Relaxed structures from a DFT study of one Bi atom on free-standing pristine monolayer 1H-NbS2

They can include metastable forms and reference structures, such as a clean host or a free molecule. Learned potentials proposed many of the starting structures, and made any amorphous part.

A slab (BiNb16S32), relaxed in rev-vdW-DF2:
49
Lattice="13.3287 0 0 -6.6643 11.543 0 0 0 17" pbc="T T F"
S 4.991 0.961 6.118
S 8.32 0.975 6.136
S 11.663 0.963 6.119
S 0.004 3.839 6.132
S 3.326 3.841 6.139
S 6.666 3.847 6.124
S 9.98 3.85 6.136
S -1.678 6.743 6.14
S 1.666 6.734 6.114
S 5.001 6.742 6.14
S 8.328 6.739 6.117
S -0.015 9.625 6.14
S 3.342 9.622 6.131
S 1.663 0.946 6.23
S -3.352 9.631 6.221
S 6.676 9.629 6.229
Nb -0.071 1.924 7.713
Nb 3.401 1.922 7.715
Nb 6.644 1.932 7.699
Nb 10.005 1.92 7.699
Nb -1.674 4.787 7.683
Nb 1.662 4.813 7.691
Nb 5.019 4.796 7.686
Nb 8.313 4.821 7.7
Nb -3.367 7.644 7.711
Nb 6.701 7.637 7.714
Nb 0.019 7.686 7.689
Nb 3.327 7.698 7.691
Nb -1.639 10.636 7.712
Nb 1.68 10.598 7.683
Nb 4.963 10.643 7.712
Nb -4.997 10.579 7.792
S -1.659 6.716 9.25
S 5.029 0.98 9.309
S 8.322 0.975 9.253
S 11.628 0.982 9.307
S 1.664 1.11 9.307
S 6.667 3.846 9.268
S 9.981 3.848 9.255
S -0.01 3.866 9.262
S 3.339 3.868 9.257
S 1.665 6.734 9.269
S 4.984 6.718 9.256
S 8.33 6.697 9.308
S -3.202 9.543 9.31
S 6.534 9.546 9.308
S 0.018 9.622 9.251
S 3.312 9.621 9.261
Bi -4.999 10.582 10.886

A slab (BiNb16S32), relaxed in rev-vdW-DF2:
49
Lattice="13.3287 0 0 -6.6643 11.543 0 0 0 17" pbc="T T F"
S -0.009 3.889 6.046
S -3.305 9.601 6.047
S 3.291 9.605 6.044
S 1.704 0.983 6.116
S 5.011 0.969 6.101
S 8.307 0.972 6.096
S 11.617 0.989 6.123
S 6.661 3.848 6.086
S 3.34 3.861 6.104
S 9.975 3.861 6.098
S -1.673 6.733 6.081
S 1.658 6.738 6.091
S 4.99 6.718 6.101
S 8.33 6.717 6.1
S -0.003 9.623 6.083
S 6.664 9.573 6.118
Nb 0.005 1.99 7.568
Nb -1.676 4.803 7.643
Nb 1.662 4.797 7.644
Nb -3.335 7.697 7.645
Nb -0.014 7.699 7.645
Nb 3.342 7.703 7.643
Nb -4.937 10.547 7.576
Nb 4.941 10.545 7.566
Nb -1.672 10.58 7.645
Nb 1.668 10.592 7.642
Nb 3.4 1.957 7.678
Nb 6.663 1.961 7.677
Nb 9.918 1.966 7.676
Nb 5.035 4.79 7.677
Nb 8.295 4.792 7.677
Nb 6.668 7.615 7.677
S 11.682 0.949 9.169
S 1.639 0.954 9.18
S 5.015 0.956 9.235
S 8.306 0.957 9.236
S -0.007 3.835 9.207
S 3.332 3.871 9.23
S 9.987 3.868 9.235
S -1.675 6.728 9.213
S 1.663 6.736 9.202
S 4.976 6.721 9.232
S 8.342 6.72 9.235
S -3.347 9.626 9.213
S -0.001 9.627 9.21
S 3.339 9.63 9.205
S 6.657 9.645 9.176
S 6.661 3.848 9.272
Bi 13.316 0.001 10.956

A slab (BiNb16S32), relaxed in rev-vdW-DF2:
49
Lattice="13.3287 0 0 -6.6643 11.543 0 0 0 17" pbc="T T F"
S 5.018 0.95 6.14
S 8.376 0.943 6.123
S 3.36 3.826 6.122
S 6.684 3.84 6.135
S 10.03 3.828 6.118
S -1.628 6.703 6.123
S 1.695 6.709 6.139
S 5.032 6.714 6.116
S 8.347 6.72 6.134
S -3.312 9.607 6.14
S 0.038 9.596 6.115
S 3.368 9.606 6.139
S 6.697 9.606 6.121
S 1.677 0.955 6.217
S 11.71 0.954 6.23
S 0.03 3.811 6.231
Nb 6.724 1.917 7.679
Nb 3.387 1.954 7.712
Nb 9.99 1.962 7.711
Nb -1.703 4.796 7.712
Nb 1.766 4.791 7.714
Nb 5.018 4.809 7.697
Nb 8.372 4.786 7.694
Nb -3.297 7.646 7.68
Nb 0.024 7.671 7.69
Nb 3.392 7.661 7.686
Nb 6.675 7.679 7.697
Nb -4.997 10.518 7.712
Nb -1.61 10.549 7.685
Nb 5.064 10.504 7.714
Nb 1.699 10.572 7.69
Nb 0.038 1.902 7.794
S 5.054 0.945 9.246
S 6.689 3.84 9.249
S 8.349 6.716 9.25
S -3.29 9.579 9.245
S 1.834 0.865 9.317
S 8.344 0.943 9.266
S 11.563 0.869 9.306
S 3.398 3.846 9.303
S 9.995 3.848 9.302
S 0.03 3.979 9.306
S -1.643 6.731 9.267
S 1.707 6.737 9.256
S 5.034 6.713 9.274
S 0.036 9.598 9.264
S 3.349 9.582 9.255
S 6.698 9.563 9.303
Bi 0.027 1.908 10.885

A slab (BiNb16S32), relaxed in rev-vdW-DF2:
49
Lattice="13.3287 0 0 -6.6643 11.543 0 0 0 17" pbc="T T F"
S 1.659 0.96 6.12
S 4.986 0.975 6.136
S 8.33 0.962 6.118
S -0.006 3.841 6.14
S 3.334 3.847 6.12
S 10.001 3.837 6.128
S 6.647 3.852 6.136
S -1.664 6.731 6.112
S 1.669 6.741 6.14
S 4.996 6.74 6.12
S 8.317 6.743 6.141
S -3.347 9.626 6.141
S 0.012 9.621 6.127
S 11.658 0.946 6.233
S 3.344 9.63 6.232
S 6.643 9.632 6.221
Nb 0.068 1.923 7.716
Nb 3.314 1.938 7.699
Nb 6.674 1.919 7.696
Nb 9.924 1.927 7.714
Nb -1.674 4.811 7.69
Nb 1.689 4.795 7.685
Nb 4.977 4.818 7.7
Nb 8.329 4.783 7.681
Nb 3.367 7.637 7.716
Nb 6.63 7.648 7.713
Nb -3.31 7.682 7.686
Nb -0.005 7.701 7.69
Nb -4.975 10.635 7.713
Nb -1.645 10.594 7.681
Nb 1.628 10.642 7.713
Nb 5.002 10.579 7.794
S 8.339 6.715 9.247
S -3.313 9.621 9.248
S 1.699 0.981 9.307
S 4.989 0.974 9.25
S 8.295 0.982 9.307
S 11.66 1.111 9.308
S 3.334 3.847 9.271
S 6.649 3.849 9.251
S 0.006 3.87 9.256
S 9.986 3.865 9.265
S -1.665 6.733 9.268
S 1.65 6.717 9.255
S 4.998 6.696 9.308
S 3.202 9.547 9.308
S 6.797 9.543 9.315
S -0.021 9.62 9.264
Bi 4.994 10.583 10.888
